Relaxed point defects in PSeSClZn4 (I-4)

Each is one defect in a periodic cell, named by the atoms that it adds and removes. Nearby atoms may have rearranged, and its site needn't be the most stable one. Unless it was free, the lattice is the bulk crystal's, which may come from another functional.

One interstitial Cl atom (Cl7P6S6Se6Zn24, charge +1), relaxed in r2SCAN:
49
Lattice="2.8097 -8.4291 -5.4507 2.8097 8.4291 -5.4507 8.4291 -2.8097 5.4507" pbc="T T T"
S 5.619 -2.748 -8.191
S 5.565 2.865 -8.139
Zn 4.302 -3.912 -6.692
Zn 6.934 -1.567 -6.692
Zn 4.227 1.629 -6.698
P 14.012 -2.789 -5.454
P 8.48 -2.747 -5.521
P 2.845 -2.776 -5.414
Se 5.616 0.059 -5.446
Se 5.512 -5.499 -5.239
Zn 7.487 -4.355 -4.315
Zn 7.292 1.392 -4.288
Zn 4.029 4.384 -4.25
Zn 12.793 -4.249 -4.21
Zn 4.126 -1.36 -4.182
Zn 9.632 -1.294 -4.209
Zn 3.883 -6.97 -4.105
Cl 5.87 3.313 -3.117
S 2.612 -0.101 -2.86
Cl 5.644 -8.394 -2.783
S 8.567 -5.671 -2.784
S 8.401 0.02 -2.75
Cl 11.164 2.813 -2.753
Cl 11.24 -2.781 -2.735
Cl 5.643 -2.716 -2.73
Zn 7.196 -1.417 -1.367
Zn 1.251 -1.261 -1.362
Zn 3.239 1.376 -1.382
Zn 7.104 4.504 -1.394
Zn 7.141 -6.776 -1.324
Zn 9.908 -4.42 -1.333
Zn 4.148 -4.345 -1.266
Zn 9.753 1.217 -1.279
Zn 9.743 -10.002 -1.23
Cl 5.532 1.21 -1.229
P 5.662 -5.576 -0.106
Se 8.505 -2.914 -0.07
Se 2.767 -2.687 -0.134
Se 8.419 2.853 -0.065
Se 8.424 -8.381 -0.013
P 11.235 0.072 -0.006
P 5.988 -0.252 0.236
Zn 10.002 -1.44 1.111
Zn 10.039 -7.063 1.232
Zn 6.826 -4.14 1.208
Zn 4.257 -1.405 1.248
Zn 7.14 1.382 1.41
S 5.685 -2.687 2.628
Cl 8.586 0.022 2.829

One interstitial Cl atom (Cl7P6S6Se6Zn24, charge -1), loosely relaxed in r2SCAN:
49
Lattice="2.8097 -8.4291 -5.4507 2.8097 8.4291 -5.4507 8.4291 -2.8097 5.4507" pbc="T T T"
S 5.754 -2.748 -8.214
Zn 4.396 1.571 -6.879
Zn 4.369 -4.002 -6.786
Zn 7.085 -1.536 -6.75
P 2.932 2.772 -5.673
Se 5.673 -5.608 -5.456
Se 5.623 -0.033 -5.493
P 8.401 -2.816 -5.414
P 8.442 2.764 -5.449
Se 11.091 -0.076 -5.081
Zn 4.021 -6.943 -4.343
Zn 4.034 -1.466 -4.287
Zn 3.982 4.273 -4.317
Zn 12.889 -4.288 -4.204
Zn 7.158 1.368 -4.192
Zn 7.06 -4.127 -4.15
Zn 9.491 -1.442 -3.977
S 2.804 -0.139 -2.871
S 2.94 -5.61 -2.802
Cl 5.555 2.77 -2.752
Cl 5.659 -8.433 -2.707
S 8.248 -5.421 -2.714
Cl 11.259 -2.877 -2.702
Cl 5.53 -2.8 -2.733
S 8.264 5.469 -2.697
S 8.285 0.012 -2.648
Cl 9.426 -8.302 -2.501
Zn 1.404 -1.229 -1.357
Zn 4.018 1.189 -1.434
Zn 9.726 -4.415 -1.275
Zn 7.174 -6.899 -1.187
Zn 4.192 -4.414 -1.234
Zn 9.731 1.157 -1.241
Zn 7.001 4.299 -1.178
Zn 9.532 -10.124 -1.128
Zn 7.022 -1.163 -1.119
P 11.225 -5.685 -0.125
Se 2.805 -2.794 -0.054
P 5.426 0.042 -0.106
Se 8.383 -2.808 0.03
Se 8.409 2.742 0.087
Zn 10.219 -1.542 1.046
Zn 10.088 -7.145 1.191
Zn 6.508 1.619 1.151
Zn 6.787 -4.197 1.308
Zn 4.406 -1.432 1.309
Cl 9.463 -0.006 2.586
Cl 8.392 -5.568 2.723
P 8.397 -2.81 5.378

One interstitial S atom (Cl6P6S7Se6Zn24, charge -2), loosely relaxed in r2SCAN:
49
Lattice="2.8097 -8.4291 -5.4507 2.8097 8.4291 -5.4507 8.4291 -2.8097 5.4507" pbc="T T T"
S 5.662 -2.831 -8.273
Cl 8.207 -0.055 -8.294
Zn 6.971 -1.542 -6.866
Zn 4.352 1.598 -6.902
Zn 4.263 -4.058 -6.84
P 8.392 -2.753 -5.574
Se 5.626 -5.61 -5.523
Se 5.602 -0.018 -5.513
Se 11.246 -0.185 -4.708
Zn 4.044 4.291 -4.377
Zn 4.039 -6.997 -4.286
Zn 12.862 -4.284 -4.258
Zn 7.066 -4.073 -4.306
Zn 3.993 -1.437 -4.329
Zn 7.225 1.337 -4.262
Zn 9.402 -1.443 -4.036
S 2.776 -0.12 -2.874
S 8.275 -5.216 -2.811
Cl 5.535 -2.76 -2.79
Cl 5.577 2.755 -2.834
S 3.03 -5.602 -2.722
Cl 11.327 -2.974 -2.661
S 8.271 0.011 -2.656
Cl 11.274 2.835 -2.657
S 8.384 5.359 -2.719
S 8.856 -8.261 -2.367
Zn 4.037 1.218 -1.489
Zn 9.741 -4.373 -1.307
Zn 1.503 -1.257 -1.253
Zn 9.727 1.173 -1.253
Zn 4.328 -4.422 -1.192
Zn 7.046 4.307 -1.213
Zn 9.59 -10.003 -1.119
Zn 7.434 -7.019 -1.126
Zn 6.995 -1.181 -1.149
P 11.328 -0.033 -0.19
P 5.442 0.086 -0.166
P 5.796 -5.78 -0.068
P 11.18 -5.699 -0.119
Se 2.943 -2.798 0.015
Se 8.39 -2.788 0.027
Se 8.375 2.724 0.083
Zn 10.156 -1.472 1.124
Zn 10.147 -7.091 1.349
Zn 6.865 -4.286 1.281
Zn 6.495 1.572 1.276
Zn 4.66 -1.215 1.561
Cl 9.073 -0.057 2.593
P 8.409 -2.805 5.355

One interstitial S atom (Cl6P6S7Se6Zn24, charge -1, atomic moments summing to 0.7 μB), relaxed in r2SCAN:
49
Lattice="2.8097 -8.4291 -5.4507 2.8097 8.4291 -5.4507 8.4291 -2.8097 5.4507" pbc="T T T"
Cl 8.001 -0.05 -8.37
S 5.621 -2.801 -8.23
Zn 4.308 -4.044 -6.754
Zn 6.991 -1.541 -6.84
Zn 4.344 1.613 -6.762
P 8.432 -2.775 -5.574
P 2.856 -2.815 -5.479
Se 5.628 -0.022 -5.467
P 2.872 2.797 -5.522
Se 5.646 -5.613 -5.422
Se 11.27 0 -5.04
Zn 3.923 -6.965 -4.277
Zn 12.866 -4.27 -4.271
Zn 7.275 1.297 -4.263
Zn 4.004 4.321 -4.277
Zn 7.173 -4.108 -4.235
Zn 4.044 -1.361 -4.204
Zn 9.574 -1.419 -4.16
Cl 5.579 2.734 -2.775
S 8.368 5.2 -2.81
S 2.91 -5.582 -2.705
S 8.465 -5.251 -2.746
Cl 5.626 -2.769 -2.716
Cl 11.314 -2.798 -2.707
S 2.823 -0.04 -2.747
S 8.397 -0.031 -2.705
S 8.43 -8.472 -2.593
Zn 9.519 -10.101 -1.347
Zn 7.329 -6.87 -1.319
Zn 4.106 1.246 -1.32
Zn 6.995 4.227 -1.269
Zn 4.263 -4.428 -1.218
Zn 9.887 -4.29 -1.238
Zn 7.131 -1.259 -1.209
Zn 1.443 -1.184 -1.25
Zn 9.737 1.161 -1.214
P 5.733 -5.768 -0.122
P 5.598 0.008 -0.139
Se 2.868 -2.797 -0.018
Se 8.459 -2.802 0.095
Se 8.392 2.73 0.073
Zn 6.92 -4.374 1.22
Zn 4.535 -1.519 1.306
Zn 10.118 -1.41 1.28
Zn 6.65 1.504 1.329
Zn 10.134 -7.005 1.355
Cl 8.875 0.018 2.699
Cl 8.501 -5.615 2.774
P 8.316 -2.751 5.311

One interstitial Se atom (Cl6P6S6Se7Zn24, charge -2), loosely relaxed in r2SCAN:
49
Lattice="2.8097 -8.4291 -5.4507 2.8097 8.4291 -5.4507 8.4291 -2.8097 5.4507" pbc="T T T"
S 6.199 -2.682 -7.965
Zn 4.512 -3.794 -6.68
Zn 4.263 1.671 -6.714
Zn 7.262 -1.354 -6.519
Se 5.596 -5.635 -5.443
P 2.926 -2.736 -5.386
Se 5.64 0.087 -5.409
P 13.934 -3.048 -5.289
P 8.543 -2.79 -5.341
Zn 3.937 -7.037 -4.276
Zn 7.192 -4.232 -4.2
Zn 7.288 1.386 -4.173
Zn 4.006 4.363 -4.214
Zn 12.843 -4.661 -4.1
Zn 9.833 -1.395 -4.119
Zn 4.032 -1.257 -4.114
Se 11.842 -6.629 -3.317
Cl 5.496 2.772 -2.886
S 2.856 -5.626 -2.751
S 8.409 -5.589 -2.789
S 8.474 -0.049 -2.79
Cl 5.729 -8.327 -2.727
Cl 5.626 -2.783 -2.735
S 2.786 0.038 -2.702
Cl 11.289 -2.716 -2.634
Zn 6.749 4.517 -1.596
Zn 7.153 -6.826 -1.29
Zn 9.882 -4.519 -1.345
Zn 4.21 -4.41 -1.284
Zn 1.375 -1.201 -1.288
Zn 7.141 -1.19 -1.265
Zn 9.717 1.234 -1.28
Zn 4.16 1.251 -1.302
Zn 9.632 -10.361 -1.162
Se 8.264 2.998 -0.672
Se 8.484 -2.869 -0.138
Se 2.852 -2.775 -0.097
P 5.704 0.121 -0.09
Se 8.521 -8.441 -0.022
P 5.677 -5.618 -0.024
P 11.225 0.069 -0.019
Zn 6.953 1.685 1.026
Zn 4.456 -1.33 1.099
Zn 10.123 -7.048 1.219
Zn 6.821 -4.062 1.183
Zn 9.995 -1.436 1.223
Cl 8.514 -5.577 2.63
S 5.458 -2.757 2.569
Cl 8.28 -1.007 2.766

One interstitial Se atom (Cl6P6S6Se7Zn24, charge -1, atomic moments summing to 0.7 μB), relaxed in r2SCAN:
49
Lattice="2.8097 -8.4291 -5.4507 2.8097 8.4291 -5.4507 8.4291 -2.8097 5.4507" pbc="T T T"
S 6.121 -2.721 -8.041
Zn 4.518 -3.824 -6.668
Zn 4.268 1.687 -6.673
Zn 7.264 -1.391 -6.599
Se 5.586 -5.661 -5.522
P 2.882 -2.779 -5.356
P 8.525 -2.801 -5.358
Se 5.663 0.058 -5.438
P 8.445 2.789 -5.444
P 2.803 2.862 -5.385
Zn 3.938 -6.997 -4.289
Zn 7.091 -4.184 -4.242
Zn 9.821 -1.384 -4.151
Zn 4.099 -1.291 -4.155
Zn 4.093 4.302 -4.2
Zn 12.953 -4.496 -4.086
Zn 7.252 1.375 -4.141
Se 11.396 -5.961 -2.993
Cl 5.691 -8.399 -2.768
S 8.154 -5.597 -2.807
S 8.481 -0.046 -2.793
Cl 5.582 2.781 -2.792
S 2.848 -5.634 -2.746
Cl 5.612 -2.787 -2.746
S 2.816 -0.019 -2.735
Cl 11.3 -2.507 -2.627
Zn 9.839 -4.611 -1.441
Zn 9.845 1.146 -1.358
Zn 6.932 4.487 -1.437
Zn 9.752 -10.232 -1.279
Zn 7.024 -6.88 -1.294
Zn 4.223 -4.435 -1.305
Zn 1.444 -1.242 -1.29
Zn 4.178 1.196 -1.327
Zn 7.198 -1.196 -1.24
Se 8.416 2.855 -0.52
Se 8.517 -2.911 -0.154
Se 8.492 -8.453 -0.096
Se 2.872 -2.818 -0.084
P 5.687 0.043 -0.08
P 11.184 5.456 0.056
Zn 6.864 -4.115 1.148
Zn 4.464 -1.415 1.141
Zn 6.771 1.66 1.077
Zn 10.071 -7.131 1.207
Zn 10.009 -1.511 1.222
Cl 8.527 -5.652 2.637
S 5.555 -2.818 2.6
Cl 8.365 -0.705 2.686

One interstitial P atom (Cl6P7S6Se6Zn24, charge +1), loosely relaxed in r2SCAN:
49
Lattice="2.8097 -8.4291 -5.4507 2.8097 8.4291 -5.4507 8.4291 -2.8097 5.4507" pbc="T T T"
S 5.551 -2.862 -8.239
Cl 8.386 0.015 -8.198
Zn 4.234 1.45 -6.876
Zn 6.948 -1.617 -6.83
Zn 4.234 -3.896 -6.627
Se 5.57 -5.578 -5.452
P 8.383 -2.805 -5.527
Se 5.633 0.019 -5.528
P 2.782 -2.685 -5.379
Se 11.158 0.032 -5.386
Se 5.532 5.464 -5.341
Zn 12.836 -4.286 -4.278
Zn 9.437 -1.241 -4.287
Zn 7.187 1.472 -4.306
Zn 4.01 -6.98 -4.208
Zn 7.219 -4.252 -4.225
Zn 4.152 -1.361 -4.195
Zn 3.849 4.093 -4.202
Zn 1.823 0.936 -3.325
S 2.773 -5.622 -2.764
S 8.439 -5.567 -2.773
Cl 5.613 -2.829 -2.788
Cl 11.264 -2.85 -2.829
S 8.318 0.118 -2.804
Cl 5.471 2.733 -2.783
Cl 10.909 -8.072 -2.278
S 3.199 -0.343 -2.33
Zn 9.804 1.444 -1.552
Zn 9.913 -4.405 -1.421
Zn 6.888 -1.092 -1.426
Zn 7.137 -6.757 -1.27
Zn 4.101 -4.418 -1.298
Zn 9.723 -9.955 -1.22
Zn 7.154 4.486 -1.222
Zn 1.437 -1.335 -1.101
Zn 4.305 1.353 -1.081
Se 8.396 -2.749 -0.36
P 11.147 -0.005 -0.354
P 5.652 -5.518 -0.072
Se 8.415 2.796 -0.056
P 5.631 -0.011 0.119
P 9.286 -0.757 0.545
Zn 10.043 -7.072 1.202
Zn 6.813 -4.015 1.186
Zn 4.312 -1.461 1.274
Zn 6.912 1.408 1.328
Cl 8.422 -5.436 2.634
S 5.632 -2.747 2.713
P 8.409 -2.781 5.407

One interstitial P atom (Cl6P7S6Se6Zn24, charge +3), relaxed in r2SCAN:
49
Lattice="2.8097 -8.4291 -5.4507 2.8097 8.4291 -5.4507 8.4291 -2.8097 5.4507" pbc="T T T"
S 5.6 -2.624 -8.054
S 5.626 2.771 -8.149
Zn 7.431 -1.768 -7.024
Zn 4.244 1.657 -6.736
Zn 4.334 -4.029 -6.642
Se 5.652 -5.66 -5.473
P 2.838 -2.829 -5.463
P 13.985 -2.766 -5.42
P 8.471 -2.756 -5.32
P 3.083 2.68 -4.983
Se 5.477 0.257 -4.884
Zn 7.732 1.154 -4.256
Zn 3.837 4.769 -4.323
Zn 4.018 -6.955 -4.223
Zn 7.222 -4.311 -4.214
Zn 9.827 -1.342 -4.157
Zn 12.802 -4.064 -4.03
Zn 3.895 -1.544 -3.955
P 4.5 1.834 -3.533
Cl 6.037 3.256 -3.121
Cl 5.649 -8.451 -2.764
S 8.509 -5.585 -2.779
Cl 5.595 -2.869 -2.707
S 2.496 -0.203 -2.692
Cl 11.222 2.701 -2.678
Cl 11.302 -2.716 -2.574
S 8.625 -0.101 -2.583
Zn 9.567 1.625 -1.506
Zn 9.852 -9.965 -1.336
Zn 7.238 -6.774 -1.298
Zn 7.016 -1.282 -1.285
Zn 3.928 1.001 -1.294
Zn 4.147 -4.458 -1.244
Zn 9.775 -4.444 -1.211
Zn 1.241 -1.322 -1.175
Zn 7.318 4.627 -1.026
P 5.714 -5.637 -0.086
Se 2.832 -2.759 -0.072
P 5.586 0.008 -0.114
Se 8.483 -8.425 -0.041
Se 8.416 -2.814 -0.041
Se 8.487 2.84 0.167
Zn 10.122 -7.164 1.198
Zn 6.792 -4.111 1.204
Zn 4.438 -1.416 1.237
Zn 6.755 1.44 1.186
Zn 9.811 -1.492 1.395
S 5.652 -2.767 2.709
Cl 8.428 0.001 2.701

One interstitial P atom (Cl6P7S6Se6Zn24, charge -1), loosely relaxed in r2SCAN:
49
Lattice="2.8097 -8.4291 -5.4507 2.8097 8.4291 -5.4507 8.4291 -2.8097 5.4507" pbc="T T T"
S 5.788 -2.646 -8.241
S 5.553 2.74 -8.236
Zn 4.242 -4.293 -7.431
Zn 7.027 -1.459 -6.716
Zn 4.159 1.571 -6.688
Se 5.567 -5.697 -5.721
P 2.925 3.16 -5.54
P 8.337 -2.733 -5.365
Se 5.577 0.02 -5.424
P 8.311 2.73 -5.443
Se 11.053 -0.075 -5.293
Zn 4.104 -1.679 -4.42
Zn 3.997 -6.946 -4.324
Zn 12.91 -4.254 -4.261
Zn 6.977 -4.241 -4.321
Zn 9.334 -6.774 -4.188
Zn 4.222 4.473 -4.212
Zn 7.149 1.347 -4.058
Zn 9.47 -1.332 -3.957
Cl 5.463 -3.029 -2.863
Cl 5.62 -8.381 -2.796
S 3.052 -0.396 -2.756
S 8.322 5.555 -2.764
S 8.144 -5.503 -2.734
Cl 11.232 -2.759 -2.668
Cl 5.565 2.835 -2.72
S 8.455 0.154 -2.53
Cl 10.193 -8.271 -2.445
Zn 4.157 -4.484 -1.377
Zn 4.214 1.122 -1.378
Zn 9.92 1.573 -1.416
Zn 9.75 -4.591 -1.329
Zn 1.471 -1.279 -1.279
Zn 9.555 -10.111 -1.2
Zn 6.998 -6.89 -1.224
Zn 7.011 4.528 -1.169
P 11.378 -5.851 -0.382
Zn 7.902 -0.55 -0.306
Se 8.424 -3.009 -0.069
Se 2.973 -2.763 -0.079
P 5.697 0.041 -0.072
Se 8.353 2.938 0.042
Zn 10.172 -7.25 0.957
Zn 6.729 -4.195 1.177
Zn 4.531 -1.387 1.213
P 9.671 0.08 1.303
Zn 9.932 -2.107 1.572
Cl 8.483 -5.489 2.579
P 8.419 -2.796 5.32

One interstitial P atom (Cl6P7S6Se6Zn24, charge -3), loosely relaxed in r2SCAN:
49
Lattice="2.8097 -8.4291 -5.4507 2.8097 8.4291 -5.4507 8.4291 -2.8097 5.4507" pbc="T T T"
S 6.23 -2.898 -8.032
Zn 4.367 -3.96 -6.952
Zn 4.398 1.613 -6.992
Zn 7.15 -1.423 -6.603
Zn 12.264 -2.1 -6.362
P 3.032 2.876 -5.752
P 2.92 -2.743 -5.57
Se 5.618 0.081 -5.493
Se 5.632 -5.618 -5.447
P 8.451 -2.727 -5.299
Se 11.137 -0.061 -5.324
Zn 3.764 -7.089 -4.654
Zn 4.188 4.285 -4.372
Zn 3.874 -1.17 -4.263
Zn 7.27 -4.346 -4.227
Zn 7.228 1.413 -4.177
Zn 9.634 -1.354 -3.94
S 2.944 -5.632 -2.976
Cl 5.556 2.759 -2.918
S 2.669 0.161 -2.797
Cl 5.75 -8.435 -2.672
S 8.441 -5.616 -2.696
Cl 5.632 -2.772 -2.745
Cl 11.191 -2.739 -2.67
S 8.336 0.041 -2.649
Zn 6.794 4.648 -1.509
Cl 11.184 -9.094 -1.364
Zn 4.236 -4.414 -1.42
Zn 1.282 -1.185 -1.392
Zn 7.097 -6.879 -1.263
Zn 4.084 1.232 -1.309
Zn 9.77 -4.338 -1.248
Zn 6.979 -1.203 -1.228
Zn 9.546 1.175 -0.916
Se 8.077 3.033 -0.457
Se 2.897 -2.737 -0.236
P 5.636 -5.6 -0.05
Se 8.467 -2.676 0.024
P 5.596 0.147 -0.038
P 11 5.039 0.223
Zn 10.116 -7.08 1.038
Zn 4.386 -1.336 1.136
Zn 6.85 -4.098 1.193
Zn 10.055 -0.982 1.24
Zn 6.969 1.518 1.23
Zn 10.162 3.097 1.168
P 9.128 1.079 1.848
Cl 8.512 -5.48 2.472
S 5.522 -2.723 2.586

One interstitial P atom (Cl6P7S6Se6Zn24, charge +2, atomic moments summing to 0.5 μB), loosely relaxed in r2SCAN:
49
Lattice="2.8097 -8.4291 -5.4507 2.8097 8.4291 -5.4507 8.4291 -2.8097 5.4507" pbc="T T T"
P 5.601 0.021 -10.853
S 5.577 -2.7 -8.078
S 5.619 2.783 -8.128
Zn 4.251 -4.05 -6.677
Zn 7.073 -1.576 -6.675
Zn 4.403 1.509 -6.669
Se 5.591 -5.621 -5.383
P 2.813 -2.83 -5.43
P 8.492 -2.814 -5.407
Se 5.71 -0.043 -5.324
P 3.052 2.727 -5.148
Zn 7.525 1.219 -4.271
Zn 3.944 4.768 -4.275
Zn 7.262 -4.288 -4.195
Zn 9.751 -1.389 -4.158
Zn 4.035 -6.999 -4.127
Zn 12.81 -4.132 -4.061
Zn 4.052 -1.442 -4.143
P 4.124 2.173 -3.362
Cl 6.057 3.214 -3.107
S 8.498 -5.606 -2.753
Cl 5.663 -8.444 -2.706
Cl 5.643 -2.824 -2.719
S 2.609 -0.201 -2.743
Cl 11.306 -2.737 -2.602
S 8.572 -0.056 -2.641
Cl 11.246 2.661 -2.636
Zn 9.844 -9.985 -1.267
Zn 7.193 -6.83 -1.301
Zn 4.192 -4.459 -1.252
Zn 7.02 -1.23 -1.317
Zn 9.73 1.409 -1.346
Zn 9.804 -4.438 -1.236
Zn 1.277 -1.306 -1.232
Zn 3.858 1.027 -1.156
Zn 7.287 4.572 -1.15
P 5.732 -5.632 -0.065
Se 8.441 -2.781 -0.068
Se 2.875 -2.734 -0.093
P 5.589 0.03 -0.093
Se 8.467 -8.442 -0.002
Se 8.503 2.829 0.087
Zn 6.793 -4.07 1.168
Zn 6.764 1.507 1.156
Zn 10.081 -7.14 1.252
Zn 4.419 -1.371 1.285
Zn 9.859 -1.504 1.378
S 5.693 -2.735 2.695
Cl 8.478 -0.009 2.705

One interstitial P atom (Cl6P7S6Se6Zn24, charge -2, atomic moments summing to 0.6 μB), loosely relaxed in r2SCAN:
49
Lattice="2.8097 -8.4291 -5.4507 2.8097 8.4291 -5.4507 8.4291 -2.8097 5.4507" pbc="T T T"
S 6.114 -2.844 -8.077
Zn 4.375 -3.899 -6.867
Zn 4.364 1.621 -6.944
Zn 7.178 -1.436 -6.643
Zn 12.242 -2.031 -6.375
P 2.98 2.881 -5.704
P 2.889 -2.725 -5.529
Se 5.623 0.062 -5.508
Se 5.613 -5.595 -5.433
P 8.461 -2.813 -5.373
Se 11.126 -0.035 -5.355
Zn 3.806 -7.027 -4.555
Zn 4.162 4.291 -4.352
Zn 7.239 -4.325 -4.191
Zn 3.878 -1.154 -4.247
Zn 7.235 1.411 -4.243
Zn 9.623 -1.402 -4.036
S 2.896 -5.604 -2.933
Cl 5.622 2.803 -2.856
Cl 5.649 -2.767 -2.765
S 2.674 0.175 -2.795
Cl 5.736 -8.434 -2.713
S 8.45 -5.609 -2.71
Cl 11.186 -2.737 -2.685
S 8.344 0.015 -2.746
Cl 11.177 -9.102 -1.496
Zn 4.236 -4.384 -1.428
Zn 1.32 -1.134 -1.351
Zn 6.916 4.482 -1.437
Zn 7.082 -6.86 -1.298
Zn 9.774 -4.331 -1.26
Zn 7 -1.184 -1.259
Zn 4.055 1.217 -1.258
Zn 9.76 1.219 -1.329
Se 8.282 2.856 -0.348
Se 2.873 -2.743 -0.219
P 5.638 -5.578 -0.075
Se 8.453 -2.684 0.002
P 5.593 0.11 -0.034
P 11.029 5.179 0.213
Zn 10.087 -7.077 1.057
Zn 6.843 -4.089 1.181
Zn 4.389 -1.386 1.155
Zn 9.985 -1.018 1.207
Zn 10.127 3.33 1.234
Zn 6.942 1.42 1.294
P 9.033 0.929 2.058
Cl 8.445 -5.524 2.549
S 5.521 -2.779 2.621

One interstitial Zn atom (Cl6P6S6Se6Zn25, charge +2), relaxed in r2SCAN:
49
Lattice="2.8097 -8.4291 -5.4507 2.8097 8.4291 -5.4507 8.4291 -2.8097 5.4507" pbc="T T T"
P 5.623 -0.03 -10.829
S 5.609 -2.792 -8.141
Zn 6.981 -1.555 -6.73
Zn 4.314 1.65 -6.689
Zn 4.387 -3.895 -6.545
P 8.426 -2.767 -5.471
Se 5.62 0.012 -5.458
Se 5.636 -5.616 -5.395
P 2.789 -2.784 -5.404
Se 11.201 0.052 -5.393
P 8.41 2.823 -5.435
Se 5.566 5.606 -5.44
Zn 3.982 -6.934 -4.177
Zn 7.207 -4.186 -4.19
Zn 4.035 -1.317 -4.201
Zn 9.608 -1.324 -4.185
Zn 7.215 1.347 -4.205
Zn 3.945 4.297 -4.181
Zn 12.809 -4.266 -4.127
Cl 5.632 -8.409 -2.711
S 2.818 -5.574 -2.712
S 8.378 -5.56 -2.716
Cl 5.629 -2.779 -2.721
Cl 11.196 -2.817 -2.719
S 2.859 -0.024 -2.665
S 8.397 0.009 -2.72
Cl 5.616 2.787 -2.68
Cl 11.215 2.83 -2.686
Zn 9.935 -4.46 -1.423
Zn 6.988 -1.243 -1.43
Zn 4.15 1.347 -1.33
Zn 7.056 -6.805 -1.239
Zn 4.142 -4.398 -1.217
Zn 1.425 -1.207 -1.245
Zn 9.746 1.164 -1.241
Zn 7.034 4.383 -1.221
Zn 9.697 -10.067 -1.02
Se 8.416 -2.814 0.029
P 5.573 -0.014 -0.006
P 11.237 -0.001 -0.001
Se 8.435 2.824 -0.022
Zn 6.658 1.699 1.102
Zn 10.18 -1.539 1.249
Zn 10.013 -7.055 1.294
Zn 6.869 -4.292 1.335
Zn 4.173 -1.389 1.287
Zn 7.003 -1.266 1.353
S 5.634 -2.727 2.716
Cl 8.403 -0.108 2.781

One interstitial Zn atom (Cl6P6S6Se6Zn25, charge +1, atomic moments summing to 0.6 μB), relaxed in r2SCAN:
49
Lattice="2.8097 -8.4291 -5.4507 2.8097 8.4291 -5.4507 8.4291 -2.8097 5.4507" pbc="T T T"
S 5.678 -2.711 -8.172
Zn 7.015 -1.543 -6.695
Zn 4.32 1.605 -6.736
Zn 4.382 -3.882 -6.647
P 2.849 2.813 -5.514
P 8.394 2.786 -5.479
Se 5.565 5.605 -5.516
Se 5.651 -5.589 -5.396
P 2.834 -2.773 -5.398
P 8.393 -2.796 -5.4
Se 5.614 0.005 -5.444
Se 11.225 -0.006 -5.447
Zn 3.954 -6.922 -4.292
Zn 12.822 -4.223 -4.167
Zn 4.016 -1.298 -4.161
Zn 9.639 -1.347 -4.18
Zn 7.212 1.338 -4.2
Zn 3.939 4.324 -4.222
Zn 7.181 -4.206 -4.107
S 2.814 -5.615 -2.763
Cl 5.628 -8.435 -2.745
S 8.404 -5.563 -2.658
Cl 5.627 -2.768 -2.665
Cl 11.211 -2.819 -2.699
S 2.83 0.008 -2.662
S 8.398 -0.006 -2.72
Cl 5.552 2.724 -2.681
Cl 11.19 2.82 -2.739
S 8.196 5.456 -2.736
Zn 9.602 -10.141 -1.266
Zn 4.137 -4.43 -1.273
Zn 9.853 -4.401 -1.261
Zn 1.385 -1.213 -1.287
Zn 7.029 -1.225 -1.321
Zn 9.762 1.184 -1.267
Zn 7.057 -6.854 -1.245
Zn 4.15 1.276 -1.245
Zn 6.887 4.277 -1.205
Se 8.431 2.818 -0.011
Se 8.399 -2.767 0.116
P 5.612 -0.025 0.08
Zn 10.039 -7.088 1.224
Zn 6.749 1.652 1.227
Zn 6.786 -4.272 1.302
Zn 4.209 -1.466 1.29
Zn 10.169 -1.404 1.305
Zn 7.034 -1.157 1.686
Cl 8.871 0.296 2.669
P 8.365 -2.795 5.401

Cl in place of one P atom (Cl7P5S6Se6Zn24, charge +2), relaxed in r2SCAN:
48
Lattice="2.8097 -8.4291 -5.4507 2.8097 8.4291 -5.4507 8.4291 -2.8097 5.4507" pbc="T T T"
S 5.632 -2.771 -8.191
Cl 8.361 0.004 -8.217
S 5.61 2.778 -8.169
Zn 4.299 -3.966 -6.679
Zn 6.935 -1.58 -6.667
Zn 4.29 1.593 -6.652
Se 5.613 -5.638 -5.49
P 8.393 -2.819 -5.46
P 2.815 -2.789 -5.448
Cl 14.044 -2.805 -5.446
Se 5.609 -0.003 -5.399
Se 11.247 -0.011 -5.411
P 8.424 2.805 -5.446
Se 5.611 5.597 -5.396
Zn 7.189 -4.257 -4.176
Zn 4.003 -1.339 -4.162
Zn 9.575 -1.349 -4.225
Zn 7.218 1.357 -4.182
Zn 4.001 4.225 -4.162
Zn 4.251 -6.866 -3.978
Zn 12.588 -4.375 -3.976
Cl 11.317 -2.809 -2.761
S 8.427 -5.621 -2.748
Cl 5.584 -2.823 -2.729
S 2.762 0.022 -2.699
S 8.442 0.012 -2.74
Cl 5.602 2.828 -2.713
S 8.444 5.597 -2.727
Zn 9.649 -9.789 -1.493
Zn 1.584 -1.459 -1.45
Zn 4.187 -4.399 -1.274
Zn 7.087 -1.215 -1.306
Zn 4.188 1.2 -1.276
Zn 9.775 1.175 -1.25
Zn 7.017 4.422 -1.287
Zn 7.124 -6.781 -1.226
Zn 9.745 -4.451 -1.245
Se 8.433 2.837 -0.059
Se 8.431 -2.809 -0.04
P 5.644 -0.007 -0.033
P 11.232 -0.007 0.006
Zn 10.1 -7.106 1.228
Zn 6.832 -4.133 1.2
Zn 4.463 -1.47 1.218
Zn 10.021 -1.486 1.218
Zn 6.794 1.508 1.192
Cl 8.458 -5.551 2.775
Cl 8.414 -0.067 2.771
